Relaxed surfaces of FeCoP4 (P21/c)

Miller indices refer to the conventional cell with roughly a = 5.6 Å, b = 5.6 Å, c = 5.6 Å, beta = 118.5°. A slab's termination, or an adsorbate's site, needn't be the most stable one. Unless it was free, the lattice is the bulk crystal's, which may come from another functional.

A (001) slab (4 Co, 4 Fe and 16 P atoms), relaxed in RPBE:
24
Lattice="5.6527 0 0 0 5.694 0 0 0 22.3532" pbc="T T F"
P 4.895 3.75 7.198
P 3.587 0.891 7.267
Fe 5.586 0.075 7.665
P 0.745 2.156 7.748
Co 2.877 2.925 7.681
P 2.052 5.009 7.815
P 3.58 2.204 9.591
P 4.894 5.026 9.566
Co 0.019 1.464 9.993
Fe 2.823 4.306 10.005
P 2.109 0.683 10.367
P 0.748 3.559 10.385
P 4.936 0.677 11.987
P 3.574 3.495 11.968
Fe 5.65 2.748 12.349
Co 2.845 5.59 12.36
P 2.068 2.028 12.787
P 0.754 4.85 12.763
P 4.878 2.045 14.538
P 3.571 4.898 14.606
Fe 2.76 1.285 14.689
Co 0.051 4.129 14.673
P 0.761 0.469 15.086
P 2.069 3.303 15.155

A (001) slab with H added as an adsorbate (4 Co, 4 Fe, 1 H and 16 P atoms), relaxed in RPBE with the first 12 atoms held:
25
Lattice="5.6527 0 0 0 5.694 0 0 0 22.3532" pbc="T T F"
P 4.895 3.75 5.948
P 3.587 0.891 6.017
Fe 5.586 0.075 6.415
Co 2.877 2.925 6.431
P 0.745 2.156 6.498
P 2.052 5.009 6.565
P 3.58 2.204 8.341
P 4.894 5.026 8.316
Co 0.019 1.464 8.743
Fe 2.823 4.306 8.755
P 2.109 0.683 9.117
P 0.748 3.559 9.135
P 4.95 0.672 10.735
P 3.585 3.484 10.716
Fe 0.007 2.744 11.097
Co 2.855 5.575 11.121
P 2.075 2.004 11.518
P 0.755 4.842 11.52
P 4.889 2.067 13.319
P 3.587 4.922 13.274
Fe 2.774 1.295 13.425
Co 0.034 4.168 13.432
P 0.772 0.507 13.856
P 2.077 3.384 14.018
H 2.364 3.537 15.417

A (001) slab with H added as an adsorbate (4 Co, 4 Fe, 1 H and 16 P atoms), relaxed in RPBE with the first 12 atoms held:
25
Lattice="5.6527 0 0 0 5.694 0 0 0 22.3532" pbc="T T F"
P 4.895 3.75 5.948
P 3.587 0.891 6.017
Fe 5.586 0.075 6.415
Co 2.877 2.925 6.431
P 0.745 2.156 6.498
P 2.052 5.009 6.565
P 3.58 2.204 8.341
P 4.894 5.026 8.316
Co 0.019 1.464 8.743
Fe 2.823 4.306 8.755
P 2.109 0.683 9.117
P 0.748 3.559 9.135
P 4.941 0.667 10.724
P 3.571 3.492 10.708
Fe 5.645 2.747 11.103
Co 2.851 5.589 11.117
P 2.065 2.029 11.532
P 0.757 4.842 11.516
P 4.89 1.995 13.251
P 3.583 4.91 13.335
Fe 2.762 1.288 13.427
Co 0.06 4.117 13.481
P 0.79 0.457 13.874
P 2.137 3.315 13.926
H 5.221 2.994 14.531
